Relaxed surfaces of MnAlNi6 (Fm-3m)

Miller indices refer to the conventional cell with roughly a = 7.1 Å. A slab's termination, or an adsorbate's site, needn't be the most stable one. Unless it was free, the lattice is the bulk crystal's, which may come from another functional.

A (221) slab (9 Al, 9 Mn and 54 Ni atoms, net moment 60.9 μB), relaxed in r2SCAN with the first 28 atoms held:
72
Lattice="4.9998 0 0 0 14.9995 0 0 0 24.8863" pbc="T T F"
Ni 1.25 0.417 10.675
Ni 3.75 0.417 10.675
Ni 1.25 7.916 10.675
Ni 3.75 7.916 10.675
Ni 0 2.5 11.265
Al 2.5 2.5 11.265
Mn 0 10 11.265
Ni 2.5 10 11.265
Ni 1.25 4.583 11.854
Ni 3.75 4.583 11.854
Ni 1.25 12.083 11.854
Ni 3.75 12.083 11.854
Al 0 6.666 12.443
Ni 2.5 6.666 12.443
Ni 0 14.166 12.443
Mn 2.5 14.166 12.443
Ni 1.25 1.25 13.032
Ni 3.75 1.25 13.032
Ni 1.25 8.75 13.032
Ni 3.75 8.75 13.032
Mn 0 3.333 13.622
Ni 2.5 3.333 13.622
Ni 0 10.833 13.622
Al 2.5 10.833 13.622
Ni 1.25 5.416 14.211
Ni 3.75 5.416 14.211
Ni 1.25 12.916 14.211
Ni 3.75 12.916 14.211
Ni 1.247 2.987 7.268
Ni 3.753 2.987 7.268
Al 0 5.06 7.719
Mn 2.5 12.433 7.693
Ni 2.5 4.991 7.787
Ni 0 12.53 7.885
Ni 1.246 7.085 8.378
Ni 3.754 7.085 8.378
Ni 1.26 14.544 8.356
Ni 3.739 14.544 8.356
Mn 0 1.62 8.887
Ni 2.5 1.631 8.874
Ni 0 9.152 8.936
Al 2.5 9.188 8.863
Ni 1.239 3.739 9.512
Ni 3.761 3.739 9.512
Ni 1.253 11.218 9.472
Ni 3.746 11.218 9.472
Ni 0 5.823 10.089
Mn 2.5 5.828 10.099
Al 0 13.33 10.132
Ni 2.5 13.31 10.068
Al 0 0.015 14.763
Ni 2.5 0.021 14.801
Ni 0 7.505 14.771
Mn 2.5 7.503 14.793
Ni 1.265 2.093 15.387
Ni 3.735 2.093 15.387
Ni 1.253 9.607 15.4
Ni 3.747 9.607 15.4
Ni 2.5 11.681 15.935
Ni 0 4.219 16.002
Al 2.5 4.233 15.983
Mn 0 11.631 16.085
Ni 1.227 6.286 16.536
Ni 3.773 6.286 16.536
Ni 1.246 13.778 16.489
Ni 3.754 13.778 16.489
Ni 0 0.848 17.08
Ni 2.5 8.341 17.062
Al 0 8.359 17.064
Mn 2.5 0.798 17.239
Ni 1.251 2.9 17.605
Ni 3.749 2.9 17.605

A (211) slab (8 Al, 8 Mn and 48 Ni atoms, net moment 54.2 μB), relaxed in r2SCAN with the first 24 atoms held:
64
Lattice="4.9998 0 0 0 12.2471 0 0 0 25.105" pbc="T T F"
Ni 0 4.082 10.748
Mn 2.5 4.082 10.748
Ni 0 10.206 10.748
Al 2.5 10.206 10.748
Ni 1.25 2.041 11.47
Ni 3.75 2.041 11.47
Ni 1.25 8.165 11.47
Ni 3.75 8.165 11.47
Mn 0 0 12.192
Ni 2.5 0 12.192
Al 0 6.124 12.192
Ni 2.5 6.124 12.192
Ni 1.25 4.082 12.913
Ni 3.75 4.082 12.913
Ni 1.25 10.206 12.913
Ni 3.75 10.206 12.913
Ni 0 2.041 13.635
Al 2.5 2.041 13.635
Ni 0 8.165 13.635
Mn 2.5 8.165 13.635
Ni 1.25 0 14.357
Ni 3.75 0 14.357
Ni 1.25 6.124 14.357
Ni 3.75 6.124 14.357
Ni 1.251 2.034 7.278
Ni 3.749 2.034 7.278
Ni 1.284 8.123 7.272
Ni 3.716 8.123 7.272
Al 2.5 6.065 7.838
Mn 2.5 12.193 7.77
Ni 0 0.033 7.927
Ni 0 6.128 7.92
Ni 1.243 4.098 8.57
Ni 3.756 4.098 8.57
Ni 1.244 10.211 8.575
Ni 3.756 10.211 8.575
Ni 2.5 2.037 9.308
Mn 0 8.176 9.334
Ni 2.5 8.174 9.322
Al 0 2.059 9.363
Ni 1.257 6.121 10.028
Ni 3.743 6.121 10.028
Ni 1.262 12.238 10.017
Ni 3.738 12.238 10.017
Al 0 10.198 15.046
Mn 0 4.078 15.058
Ni 2.5 4.094 15.068
Ni 2.5 10.222 15.076
Ni 1.249 2.022 15.781
Ni 3.751 2.022 15.781
Ni 1.236 8.141 15.791
Ni 3.764 8.141 15.791
Ni 0 6.094 16.525
Ni 0 12.219 16.529
Mn 2.5 -0.001 16.609
Al 2.5 6.117 16.588
Ni 1.241 4.073 17.184
Ni 3.759 4.073 17.184
Ni 1.223 10.181 17.18
Ni 3.776 10.181 17.18
Ni 2.5 8.254 17.806
Al 0 2.04 17.869
Ni 2.5 2.161 17.853
Mn 0 8.123 17.986

A (221) slab (9 Al, 9 Mn and 54 Ni atoms, net moment 60.8 μB), relaxed in r2SCAN with the first 32 atoms held:
72
Lattice="4.9998 0 0 0 14.9995 0 0 0 24.297" pbc="T T F"
Ni 1.25 2.917 10.086
Ni 3.75 2.917 10.086
Ni 1.25 10.416 10.086
Ni 3.75 10.416 10.086
Al 0 5 10.675
Ni 2.5 5 10.675
Ni 0 12.5 10.675
Mn 2.5 12.5 10.675
Ni 1.25 7.083 11.265
Ni 3.75 7.083 11.265
Ni 1.25 14.583 11.265
Ni 3.75 14.583 11.265
Mn 0 1.667 11.854
Ni 2.5 1.667 11.854
Ni 0 9.166 11.854
Al 2.5 9.166 11.854
Ni 1.25 3.75 12.443
Ni 3.75 3.75 12.443
Ni 1.25 11.25 12.443
Ni 3.75 11.25 12.443
Ni 0 5.833 13.032
Mn 2.5 5.833 13.032
Al 0 13.333 13.032
Ni 2.5 13.333 13.032
Ni 1.25 0.417 13.622
Ni 3.75 0.417 13.622
Ni 1.25 7.916 13.622
Ni 3.75 7.916 13.622
Ni 0 2.5 14.211
Al 2.5 2.5 14.211
Mn 0 10 14.211
Ni 2.5 10 14.211
Mn 0 14.937 7.111
Ni 0 7.504 7.238
Al 2.5 7.504 7.241
Ni 2.5 0.028 7.302
Ni 1.242 2.04 7.805
Ni 3.758 2.04 7.805
Ni 1.263 9.574 7.793
Ni 3.737 9.574 7.793
Mn 2.5 4.187 8.214
Ni 2.5 11.641 8.341
Al 0 11.675 8.273
Ni 0 4.146 8.356
Ni 1.248 6.224 8.894
Ni 3.752 6.224 8.894
Ni 1.246 13.709 8.883
Ni 3.753 13.709 8.883
Ni 0 0.798 9.492
Mn 0 8.323 9.512
Ni 2.5 8.327 9.531
Al 2.5 0.817 9.554
Ni 1.236 4.582 14.798
Ni 3.764 4.582 14.798
Ni 1.26 12.088 14.785
Ni 3.74 12.088 14.785
Al 0 6.718 15.388
Ni 2.5 6.703 15.408
Ni 0 14.196 15.415
Mn 2.5 14.2 15.403
Ni 1.251 1.269 15.942
Ni 3.749 1.269 15.942
Ni 1.263 8.768 15.949
Ni 3.737 8.768 15.949
Ni 2.5 3.344 16.509
Ni 0 10.845 16.519
Mn 0 3.298 16.647
Al 2.5 10.792 16.589
Ni 1.251 5.399 17.017
Ni 3.749 5.399 17.017
Ni 1.251 12.857 17.028
Ni 3.749 12.857 17.028
